Relaxed point defects in CaGeN2 (I-42d)

Each is one defect in a periodic cell, named by the atoms that it adds and removes. Nearby atoms may have rearranged, and its site needn't be the most stable one. Unless it was free, the lattice is the bulk crystal's, which may come from another functional.

Te in place of one N atom (Ca16Ge16N31Te, charge +1), loosely relaxed in r2SCAN:
64
Lattice="5.4193 5.4193 -7.1554 5.4193 5.4193 7.1554 5.4193 -5.4193 -7.1554" pbc="T T T"
N 9.365 0.926 -11.344
N 11.779 1.391 -9.746
Ca 8.243 0.096 -9.123
Ge 10.845 2.754 -8.855
N 6.905 -1.7 -8.435
N 6.833 3.621 -8.19
N 9.477 1.797 -8.026
N 12.183 3.697 -7.957
Ge 8.284 -2.432 -7.434
Ca 10.858 0.071 -7.176
Ge 8.086 2.671 -7.152
Ge 13.564 2.73 -7.115
Ca 10.873 5.39 -6.903
N 9.074 -1.222 -6.335
N 7.107 1.356 -6.266
N 9.073 3.934 -6.193
N 14.551 4.025 -6.156
Ge 8.086 0.043 -5.377
Ca 10.858 2.642 -5.355
Ge 13.611 5.434 -5.332
Ca 5.481 2.727 -5.155
Ge 8.284 5.145 -5.094
Ca 5.054 -2.462 -4.804
N 12.166 4.492 -4.596
N 9.595 6.348 -4.561
N 9.476 0.917 -4.503
N 4.015 0.923 -4.435
N 6.834 -0.907 -4.339
N 6.905 4.414 -4.094
Ge 5.397 0.06 -3.558
Ca 13.52 2.759 -3.649
Ge 10.9 5.409 -3.598
Ca 8.174 8.06 -3.584
Ge 5.441 5.434 -3.464
Ca 8.244 2.619 -3.405
Ca 13.364 8.194 -3.351
N 11.78 1.323 -2.786
N 6.34 1.434 -2.776
N 4.488 -1.349 -2.682
N 4.502 4.024 -2.658
N 9.922 4.109 -2.713
N 11.759 6.701 -2.602
Ca 7.942 -0.058 -2.022
Ge 10.861 2.698 -1.91
Ca 2.755 0.072 -1.792
Ge 5.482 2.723 -1.775
Ge 10.817 8.073 -1.815
Ca 8.102 5.376 -1.728
N 9.366 1.788 -1.186
N 9.435 7.21 -0.94
N 4.176 1.784 -0.813
N 6.748 3.641 -0.779
Ca 10.472 -0.245 -0.567
Ca 10.898 5.404 -0.219
Ge 8.193 2.698 -0.042
N 9.133 4.103 0.785
Te 1.388 1.354 0.891
N 7.305 1.355 0.889
N 7.217 6.774 0.892
Ca 5.456 2.742 1.528
Ge 8.145 5.399 1.743
N 6.762 4.435 2.584
Ge 5.423 5.379 3.482
N 4.487 4.064 4.468

Te in place of one N atom (Ca16Ge16N31Te, charge -1), loosely relaxed in r2SCAN:
64
Lattice="5.4193 5.4193 -7.1554 5.4193 5.4193 7.1554 5.4193 -5.4193 -7.1554" pbc="T T T"
N 9.355 0.963 -11.464
Ca 7.988 2.829 -10.418
N 11.754 1.475 -9.909
Ca 8.26 0.042 -9.394
Ge 10.822 2.723 -8.867
N 6.88 -1.646 -8.339
N 9.437 1.73 -8.11
N 6.802 3.578 -8.144
N 12.092 3.623 -7.844
Ge 8.649 -1.892 -7.579
Ge 8.083 2.597 -7.162
Ca 10.767 5.441 -7.028
Ca 10.68 0.01 -6.924
N 9.067 3.915 -6.275
N 14.541 4.025 -6.259
N 7.137 1.304 -6.202
N 9.056 -1.495 -5.762
Ca 10.911 2.729 -5.434
Ge 13.6 5.415 -5.403
Ge 8.096 0.007 -5.24
Ge 8.267 5.167 -5.203
Ca 5.487 2.768 -5.147
Ca 5.129 -2.475 -4.781
N 9.654 6.281 -4.664
N 9.565 0.982 -4.572
N 4.041 0.912 -4.47
N 12.244 4.48 -4.51
N 6.814 -0.872 -4.199
N 7.005 4.436 -4.086
Ge 10.893 5.396 -3.606
Ge 5.472 5.462 -3.628
Ge 5.388 0.098 -3.492
Ca 8.294 2.602 -3.424
N 4.575 3.931 -3.055
N 11.774 1.315 -2.711
N 6.377 1.449 -2.726
N 9.919 4.124 -2.693
N 11.733 6.775 -2.702
N 4.468 -1.291 -2.592
Ca 7.892 -0.084 -1.829
Ge 10.88 2.735 -1.84
Ge 5.459 2.799 -1.839
Ca 8.006 5.406 -1.814
Ge 10.78 8.094 -1.824
Ca 2.724 0.127 -1.659
N 9.336 1.808 -1.217
N 9.407 7.172 -0.985
N 4.163 1.872 -0.858
N 6.699 3.708 -0.765
Ca 10.515 -0.181 -0.545
Ca 10.892 5.394 -0.2
Ge 8.156 2.705 -0.083
Ge 8.138 8.099 0.027
N 7.277 1.257 0.722
Te 1.522 1.477 0.791
N 9.113 4.042 0.834
N 7.215 6.734 0.905
Ca 5.531 2.651 1.593
Ge 8.146 5.365 1.759
N 6.767 4.432 2.642
Ca 2.841 2.694 3.376
Ge 5.419 5.404 3.518
Ca 8.095 8.088 3.548
N 4.454 4.126 4.531

Te in place of one N atom (Ca16Ge16N31Te, charge -3), loosely relaxed in r2SCAN:
64
Lattice="5.4193 5.4193 -7.1554 5.4193 5.4193 7.1554 5.4193 -5.4193 -7.1554" pbc="T T T"
N 8.87 1.221 -11.463
Ca 7.949 2.869 -10.245
N 11.705 1.474 -10.026
Ca 8.327 0.049 -9.464
Ge 10.817 2.686 -8.93
N 6.929 -1.622 -8.3
N 9.41 1.744 -8.134
N 6.749 3.613 -7.985
N 12.057 3.578 -7.863
Ge 8.707 -1.895 -7.613
Ca 15.899 5.252 -7.371
Ge 8.098 2.593 -7.119
Ca 10.67 0.019 -6.943
N 9.127 3.884 -6.254
N 7.158 1.268 -6.201
N 14.404 3.977 -6.147
N 9.134 -1.504 -5.769
Ca 10.93 2.716 -5.401
Ge 13.43 5.475 -5.402
Ge 8.113 -0.031 -5.246
Ca 5.564 2.799 -5.141
Ge 8.347 5.133 -5.15
Ca 5.089 -2.652 -4.804
N 9.578 0.957 -4.582
N 9.703 6.307 -4.619
N 4.075 0.891 -4.522
N 12.158 4.483 -4.459
N 6.822 -0.925 -4.23
Ge 5.537 5.412 -4.049
N 7.239 4.362 -3.949
Ge 5.417 0.073 -3.536
Ge 10.881 5.422 -3.503
Ca 8.395 2.558 -3.354
N 4.621 3.954 -3.154
N 6.417 1.447 -2.797
N 11.795 1.417 -2.813
N 4.478 -1.238 -2.549
N 9.937 4.162 -2.542
N 11.7 6.77 -2.521
Ge 5.489 2.834 -1.937
Ca 7.919 5.41 -1.882
Ca 7.896 -0.072 -1.751
Ca 2.667 0.191 -1.759
Ge 10.941 2.751 -1.796
Ge 10.749 8.136 -1.723
N 9.411 1.787 -1.166
N 4.173 1.886 -1.005
N 9.338 7.19 -0.985
N 6.696 3.702 -0.778
Ca 10.87 5.397 -0.232
Ge 8.15 2.683 -0.109
Ca 5.256 -0.018 -0.044
Ge 8.08 8.078 0.049
N 7.191 1.15 0.464
Te 1.699 1.512 0.75
N 9.094 4.01 0.831
N 7.19 6.694 0.933
Ca 5.61 2.619 1.579
Ge 8.149 5.328 1.767
N 6.78 4.426 2.713
Ca 2.858 2.698 3.407
Ca 8.168 8.132 3.406
Ge 5.422 5.422 3.559
N 4.468 4.188 4.627

Te in place of one N atom (Ca16Ge16N31Te, charge -2, atomic moments summing to 0.6 μB), loosely relaxed in r2SCAN:
64
Lattice="5.4193 5.4193 -7.1554 5.4193 5.4193 7.1554 5.4193 -5.4193 -7.1554" pbc="T T T"
N 9.146 1.066 -11.435
Ca 7.973 2.838 -10.348
N 11.72 1.475 -9.99
Ca 8.306 0.04 -9.42
Ge 10.817 2.698 -8.908
N 6.912 -1.642 -8.317
N 9.429 1.73 -8.118
N 6.773 3.579 -8.086
N 12.067 3.593 -7.854
Ge 8.676 -1.896 -7.59
Ge 8.088 2.589 -7.151
Ca 10.732 5.441 -7.112
Ca 10.678 0.011 -6.926
N 9.09 3.922 -6.315
N 7.148 1.287 -6.2
N 14.487 4.023 -6.244
N 9.085 -1.502 -5.763
Ca 10.917 2.736 -5.469
Ge 13.531 5.44 -5.404
Ge 8.109 -0.006 -5.238
Ge 8.316 5.128 -5.163
Ca 5.533 2.818 -5.142
Ca 5.114 -2.52 -4.783
N 9.695 6.279 -4.66
N 9.592 0.973 -4.591
N 4.07 0.911 -4.506
N 12.216 4.464 -4.497
N 6.829 -0.886 -4.197
N 7.169 4.38 -3.973
Ge 5.481 5.466 -3.88
Ge 10.9 5.393 -3.569
Ge 5.403 0.098 -3.508
Ca 8.357 2.559 -3.373
N 4.598 3.952 -3.121
N 11.791 1.327 -2.71
N 6.394 1.447 -2.734
N 4.469 -1.271 -2.587
N 9.945 4.134 -2.617
N 11.724 6.765 -2.629
Ge 5.467 2.832 -1.89
Ca 7.949 5.397 -1.868
Ca 7.888 -0.089 -1.779
Ge 10.915 2.733 -1.806
Ge 10.761 8.104 -1.793
Ca 2.707 0.127 -1.655
N 9.364 1.801 -1.19
N 9.365 7.175 -1.004
N 4.158 1.881 -0.935
N 6.688 3.709 -0.76
Ca 10.508 -0.173 -0.442
Ca 10.878 5.4 -0.233
Ge 8.147 2.699 -0.092
Ge 8.115 8.09 0.033
N 7.234 1.214 0.612
Te 1.582 1.481 0.81
N 9.107 4.028 0.831
N 7.209 6.722 0.923
Ca 5.559 2.64 1.584
Ge 8.156 5.353 1.761
N 6.779 4.425 2.665
Ca 2.85 2.688 3.389
Ge 5.431 5.408 3.534
Ca 8.125 8.088 3.517
N 4.458 4.149 4.56

Te in place of one N atom (Ca16Ge16N31Te, atomic moments summing to 0.6 μB), loosely relaxed in r2SCAN:
64
Lattice="5.4193 5.4193 -7.1554 5.4193 5.4193 7.1554 5.4193 -5.4193 -7.1554" pbc="T T T"
N 9.271 0.955 -11.302
Ge 10.875 0.046 -10.732
N 11.76 1.419 -9.787
Ca 8.292 0.099 -9.157
Ge 10.837 2.761 -8.865
N 7.013 -1.704 -8.506
N 6.816 3.619 -8.182
N 9.478 1.802 -8.025
N 12.177 3.694 -7.958
Ge 8.297 -2.453 -7.414
Ca 10.85 0.072 -7.173
Ge 8.08 2.669 -7.151
Ge 13.556 2.73 -7.11
Ca 10.873 5.391 -6.905
Te 6.707 -4.06 -6.266
N 9.085 -1.225 -6.31
N 7.097 1.356 -6.268
N 9.084 3.935 -6.214
N 14.533 4.034 -6.154
Ge 8.079 0.045 -5.38
Ca 10.852 2.638 -5.356
Ge 13.581 5.44 -5.323
Ca 5.49 2.762 -5.116
Ge 8.293 5.171 -5.122
Ca 5.026 -2.468 -4.803
N 12.145 4.476 -4.599
N 9.475 0.913 -4.505
N 9.626 6.339 -4.55
N 6.815 -0.905 -4.35
N 3.996 0.932 -4.44
N 7.006 4.42 -4.031
Ge 5.382 0.074 -3.571
Ca 13.493 2.76 -3.604
Ge 10.906 5.389 -3.564
Ca 8.166 8.055 -3.641
Ca 8.293 2.62 -3.374
Ca 13.34 8.208 -3.314
N 6.344 1.449 -2.814
N 4.54 4.025 -2.756
N 4.477 -1.325 -2.672
N 11.759 1.299 -2.747
N 9.96 4.109 -2.611
N 11.764 6.687 -2.568
Ca 7.919 -0.074 -2.064
Ge 5.488 2.742 -1.81
Ge 10.876 2.666 -1.789
Ca 8.074 5.375 -1.772
Ge 10.803 8.059 -1.806
Ca 2.744 0.08 -1.738
N 9.266 1.756 -1.231
N 9.42 7.199 -0.934
N 4.209 1.792 -0.824
N 6.727 3.657 -0.777
Ca 10.44 -0.241 -0.574
Ca 10.909 5.365 -0.26
Ge 8.161 2.692 -0.053
N 9.113 4.094 0.784
N 7.273 1.356 0.89
N 7.2 6.774 0.888
Ca 5.454 2.739 1.531
Ge 8.135 5.4 1.736
N 6.754 4.438 2.585
Ge 5.416 5.374 3.491
N 4.475 4.039 4.453

Te in place of one N atom (Ca16Ge16N31Te, charge +1), loosely relaxed in HSE06:
64
Lattice="5.4193 5.4193 -7.1554 5.4193 5.4193 7.1554 5.4193 -5.4193 -7.1554" pbc="T T T"
N 9.37 0.919 -11.359
N 11.773 1.391 -9.756
Ca 8.24 0.092 -9.122
Ge 10.844 2.751 -8.867
N 6.902 -1.707 -8.422
N 6.834 3.608 -8.187
N 9.481 1.804 -8.031
N 12.179 3.685 -7.963
Ge 8.29 -2.422 -7.436
Ca 10.857 0.072 -7.177
Ge 8.092 2.669 -7.153
Ge 13.56 2.728 -7.119
Ca 10.872 5.389 -6.91
N 9.073 -1.213 -6.343
N 7.121 1.356 -6.265
N 9.073 3.926 -6.186
N 14.539 4.026 -6.163
Ge 8.093 0.044 -5.376
Ca 10.858 2.64 -5.354
Ge 13.606 5.432 -5.335
Ca 5.477 2.722 -5.165
Ge 8.289 5.135 -5.094
Ca 5.065 -2.461 -4.815
N 12.163 4.498 -4.593
N 9.59 6.336 -4.556
N 9.48 0.91 -4.499
N 4.01 0.915 -4.429
N 6.834 -0.894 -4.341
N 6.902 4.421 -4.107
Ge 5.398 0.063 -3.561
Ca 13.516 2.761 -3.647
Ge 10.898 5.408 -3.594
Ca 8.179 8.065 -3.578
Ge 5.441 5.436 -3.472
Ca 8.242 2.622 -3.406
Ca 13.354 8.189 -3.355
N 11.773 1.324 -2.776
N 6.336 1.432 -2.77
N 4.497 -1.35 -2.693
N 4.509 4.03 -2.661
N 9.929 4.105 -2.71
N 11.756 6.703 -2.607
Ca 7.934 -0.056 -2.018
Ge 10.861 2.697 -1.902
Ca 2.758 0.07 -1.796
Ge 5.479 2.725 -1.78
Ge 10.819 8.07 -1.813
Ca 8.095 5.373 -1.729
N 9.371 1.794 -1.171
N 9.431 7.217 -0.945
N 4.172 1.796 -0.818
N 6.745 3.634 -0.781
Ca 10.483 -0.246 -0.556
Ca 10.895 5.409 -0.208
Ge 8.187 2.7 -0.039
N 9.119 4.104 0.792
Te 1.416 1.353 0.89
N 7.307 1.355 0.889
N 7.22 6.775 0.89
Ca 5.453 2.742 1.536
Ge 8.139 5.403 1.746
N 6.759 4.446 2.591
Ge 5.424 5.382 3.494
N 4.496 4.066 4.477

Te in place of one N atom (Ca16Ge16N31Te, atomic moments summing to 0.6 μB), loosely relaxed in HSE06:
64
Lattice="5.4193 5.4193 -7.1554 5.4193 5.4193 7.1554 5.4193 -5.4193 -7.1554" pbc="T T T"
N 9.282 0.944 -11.313
Ge 10.873 0.044 -10.725
N 11.756 1.419 -9.799
Ca 8.286 0.089 -9.155
Ge 10.836 2.758 -8.876
N 7.011 -1.717 -8.491
N 6.818 3.604 -8.187
N 9.481 1.805 -8.03
N 12.17 3.683 -7.962
Ge 8.309 -2.445 -7.411
Ca 10.85 0.071 -7.167
Ge 8.085 2.667 -7.154
Ge 13.551 2.728 -7.114
Ca 10.873 5.389 -6.906
Te 6.739 -4.06 -6.274
N 9.086 -1.217 -6.31
N 7.11 1.355 -6.268
N 9.083 3.926 -6.213
N 14.521 4.031 -6.16
Ge 8.085 0.047 -5.378
Ca 10.852 2.64 -5.361
Ge 13.581 5.437 -5.327
Ca 5.486 2.758 -5.124
Ge 8.302 5.166 -5.127
Ca 5.027 -2.458 -4.81
N 12.146 4.483 -4.595
N 9.479 0.91 -4.5
N 9.626 6.33 -4.546
N 3.993 0.925 -4.436
N 6.816 -0.889 -4.346
N 6.997 4.437 -4.051
Ge 5.38 0.077 -3.569
Ca 13.49 2.761 -3.597
Ge 10.903 5.386 -3.561
Ca 8.171 8.059 -3.646
Ca 8.287 2.631 -3.378
Ca 13.332 8.205 -3.322
N 6.338 1.448 -2.81
N 4.543 4.028 -2.755
N 4.483 -1.328 -2.678
N 11.752 1.298 -2.733
N 9.965 4.106 -2.609
N 11.759 6.688 -2.575
Ca 7.909 -0.072 -2.058
Ge 5.485 2.744 -1.811
Ge 10.873 2.667 -1.787
Ca 8.074 5.375 -1.774
Ge 10.802 8.056 -1.808
Ca 2.75 0.077 -1.736
N 9.267 1.764 -1.226
N 9.417 7.207 -0.937
N 4.21 1.8 -0.824
N 6.726 3.649 -0.78
Ca 10.441 -0.247 -0.569
Ca 10.906 5.367 -0.254
Ge 8.159 2.693 -0.049
N 9.098 4.098 0.789
N 7.278 1.356 0.893
N 7.205 6.774 0.888
Ca 5.455 2.74 1.537
Ge 8.13 5.402 1.74
N 6.749 4.45 2.589
Ge 5.415 5.377 3.502
N 4.481 4.041 4.458

Te in place of one N atom (Ca16Ge16N31Te, charge -1), loosely relaxed in HSE06:
64
Lattice="5.4193 5.4193 -7.1554 5.4193 5.4193 7.1554 5.4193 -5.4193 -7.1554" pbc="T T T"
N 9.359 0.95 -11.468
Ca 7.981 2.83 -10.414
N 11.749 1.472 -9.914
Ca 8.259 0.037 -9.391
Ge 10.823 2.724 -8.879
N 6.871 -1.66 -8.32
N 9.436 1.744 -8.121
N 6.802 3.566 -8.14
N 12.09 3.616 -7.852
Ge 8.646 -1.897 -7.577
Ge 8.091 2.599 -7.162
Ca 10.769 5.442 -7.029
Ca 10.675 0.016 -6.936
N 9.067 3.91 -6.268
N 14.531 4.027 -6.263
N 7.148 1.306 -6.204
N 9.045 -1.491 -5.767
Ca 10.912 2.727 -5.426
Ge 13.596 5.412 -5.401
Ge 8.098 0.009 -5.24
Ge 8.273 5.164 -5.204
Ca 5.482 2.766 -5.147
Ca 5.14 -2.485 -4.805
N 9.657 6.27 -4.66
N 9.563 0.974 -4.565
N 4.034 0.905 -4.47
N 12.245 4.484 -4.501
N 6.811 -0.861 -4.205
N 7.006 4.445 -4.092
Ge 10.896 5.395 -3.598
Ge 5.475 5.462 -3.632
Ge 5.385 0.099 -3.5
Ca 8.292 2.605 -3.418
N 4.586 3.933 -3.057
N 11.768 1.317 -2.711
N 6.37 1.442 -2.727
N 9.928 4.12 -2.689
N 11.729 6.777 -2.698
N 4.475 -1.296 -2.609
Ca 7.884 -0.083 -1.835
Ge 10.879 2.73 -1.836
Ge 5.459 2.796 -1.844
Ca 8.002 5.405 -1.81
Ge 10.782 8.092 -1.819
Ca 2.723 0.126 -1.667
N 9.339 1.815 -1.203
N 9.405 7.182 -0.985
N 4.16 1.878 -0.866
N 6.698 3.697 -0.769
Ca 10.53 -0.177 -0.525
Ca 10.892 5.399 -0.196
Ge 8.151 2.704 -0.077
Ge 8.134 8.102 0.025
N 7.281 1.259 0.731
Te 1.548 1.483 0.778
N 9.101 4.044 0.836
N 7.219 6.736 0.901
Ca 5.523 2.655 1.599
Ge 8.139 5.367 1.758
N 6.766 4.441 2.647
Ca 2.84 2.705 3.368
Ge 5.418 5.405 3.523
Ca 8.101 8.09 3.552
N 4.467 4.13 4.545

Te in place of one N atom (Ca16Ge16N31Te, charge -2, atomic moments summing to 0.6 μB), loosely relaxed in HSE06:
64
Lattice="5.4193 5.4193 -7.1554 5.4193 5.4193 7.1554 5.4193 -5.4193 -7.1554" pbc="T T T"
N 9.146 1.057 -11.431
Ca 7.965 2.838 -10.349
N 11.714 1.475 -9.998
Ca 8.304 0.036 -9.417
Ge 10.82 2.702 -8.92
N 6.899 -1.657 -8.293
N 9.429 1.746 -8.131
N 6.774 3.57 -8.082
N 12.068 3.586 -7.86
Ge 8.671 -1.905 -7.589
Ge 8.097 2.594 -7.152
Ca 10.733 5.438 -7.108
Ca 10.674 0.016 -6.941
N 9.091 3.917 -6.303
N 7.16 1.294 -6.203
N 14.477 4.025 -6.245
N 9.074 -1.497 -5.772
Ca 10.918 2.734 -5.456
Ge 13.529 5.44 -5.398
Ge 8.109 -0.003 -5.242
Ge 8.32 5.127 -5.161
Ca 5.531 2.816 -5.137
Ca 5.123 -2.534 -4.809
N 9.696 6.268 -4.653
N 9.588 0.965 -4.586
N 4.063 0.903 -4.508
N 12.217 4.473 -4.487
N 6.824 -0.874 -4.206
N 7.174 4.386 -3.974
Ge 5.483 5.463 -3.884
Ge 10.901 5.394 -3.559
Ge 5.4 0.099 -3.516
Ca 8.356 2.563 -3.366
N 4.608 3.949 -3.12
N 11.786 1.331 -2.717
N 6.389 1.439 -2.736
N 4.476 -1.274 -2.602
N 9.957 4.128 -2.613
N 11.719 6.77 -2.629
Ge 5.47 2.824 -1.893
Ca 7.945 5.392 -1.871
Ca 7.881 -0.088 -1.782
Ge 10.915 2.727 -1.802
Ge 10.763 8.104 -1.788
Ca 2.703 0.133 -1.666
N 9.368 1.805 -1.179
N 9.365 7.185 -1.004
N 4.159 1.884 -0.937
N 6.688 3.695 -0.763
Ca 10.524 -0.169 -0.417
Ca 10.88 5.404 -0.226
Ge 8.146 2.697 -0.087
Ge 8.113 8.092 0.03
N 7.238 1.214 0.618
Te 1.611 1.483 0.796
N 9.093 4.03 0.834
N 7.212 6.724 0.918
Ca 5.55 2.642 1.587
Ge 8.147 5.355 1.76
N 6.775 4.436 2.67
Ca 2.845 2.701 3.377
Ge 5.426 5.41 3.539
Ca 8.131 8.091 3.512
N 4.47 4.154 4.576

Te in place of one N atom (Ca16Ge16N31Te, charge -3), loosely relaxed in HSE06:
64
Lattice="5.4193 5.4193 -7.1554 5.4193 5.4193 7.1554 5.4193 -5.4193 -7.1554" pbc="T T T"
N 8.855 1.221 -11.465
Ca 7.945 2.872 -10.249
N 11.698 1.473 -10.029
Ca 8.332 0.056 -9.471
Ge 10.818 2.687 -8.936
N 6.921 -1.633 -8.277
N 9.411 1.753 -8.14
N 6.75 3.607 -7.979
N 12.061 3.573 -7.873
Ge 8.709 -1.892 -7.618
Ca 15.909 5.251 -7.35
Ge 8.104 2.596 -7.121
Ca 10.672 0.023 -6.955
N 7.172 1.271 -6.206
N 9.126 3.876 -6.245
N 14.393 3.98 -6.146
N 9.125 -1.496 -5.779
Ca 10.929 2.711 -5.385
Ge 13.424 5.479 -5.402
Ge 8.113 -0.027 -5.246
Ge 8.351 5.13 -5.151
Ca 5.565 2.786 -5.143
Ca 5.08 -2.67 -4.817
N 9.57 0.949 -4.567
N 9.7 6.297 -4.613
N 4.071 0.887 -4.519
N 12.157 4.493 -4.457
N 6.818 -0.919 -4.243
Ge 5.55 5.405 -4.054
N 7.242 4.369 -3.951
Ge 10.839 0.004 -3.591
Ge 5.415 0.066 -3.545
Ge 10.882 5.424 -3.499
Ca 8.392 2.562 -3.34
N 4.634 3.948 -3.161
N 6.409 1.437 -2.801
N 11.786 1.425 -2.816
N 4.487 -1.243 -2.557
N 9.95 4.159 -2.538
N 11.692 6.775 -2.521
Ge 5.492 2.827 -1.942
Ca 7.923 5.414 -1.885
Ca 2.668 0.197 -1.778
Ge 10.943 2.751 -1.79
Ca 7.9 -0.071 -1.75
Ge 10.752 8.138 -1.715
N 9.42 1.795 -1.147
N 4.171 1.894 -1.008
N 9.347 7.198 -0.973
N 6.7 3.693 -0.789
Ca 10.871 5.396 -0.224
Ge 8.148 2.684 -0.104
Ca 5.256 -0.022 -0.041
Ge 8.08 8.08 0.046
N 7.192 1.153 0.462
Te 1.709 1.492 0.737
N 9.076 4.014 0.836
N 7.194 6.696 0.927
Ca 5.6 2.621 1.582
Ge 8.143 5.332 1.771
N 6.777 4.439 2.719
Ca 2.847 2.704 3.4
Ca 8.171 8.139 3.396
N 4.479 4.189 4.636
